Relaxed structures: Ge/CdS on In0.1875Al0.1875Ga0.625As(110)

Each layer is strained to the substrate's lattice, and an alloy is one quasirandom cell.

A superlattice of the two layers (Cd8Ge16S8), relaxed in r2SCAN:
32
Lattice="4.0553 0 0 0 5.735 0 0 0 32.8777" pbc="T T T"
Ge 2.028 4.484 0.979
Ge 0 0.133 1.059
Ge 0 1.727 2.949
Ge 2.028 3.138 3.009
Ge 0 0.255 4.934
Ge 2.028 4.572 4.994
Ge 0 1.708 6.925
Ge 2.028 3.127 6.977
Ge 0 0.26 8.912
Ge 2.028 4.576 8.963
Ge 0 1.706 10.894
Ge 2.028 3.124 10.954
Ge 0 0.272 12.878
Ge 2.028 4.596 12.938
Ge 2.028 3.001 14.828
Ge 0 1.617 14.908
S 2.028 4.076 16.903
Cd 0 5.691 16.859
Cd 2.028 2.611 19.033
S 0 1.122 19.122
S 2.028 3.988 21.159
Cd 0 5.488 21.239
S 0 1.127 23.349
Cd 2.028 2.629 23.289
S 2.028 3.995 25.416
Cd 0 5.496 25.476
Cd 2.028 2.621 27.525
S 0 1.121 27.605
S 2.028 3.99 29.643
Cd 0 5.478 29.732
S 0 1.208 31.862
Cd 2.028 2.823 31.906
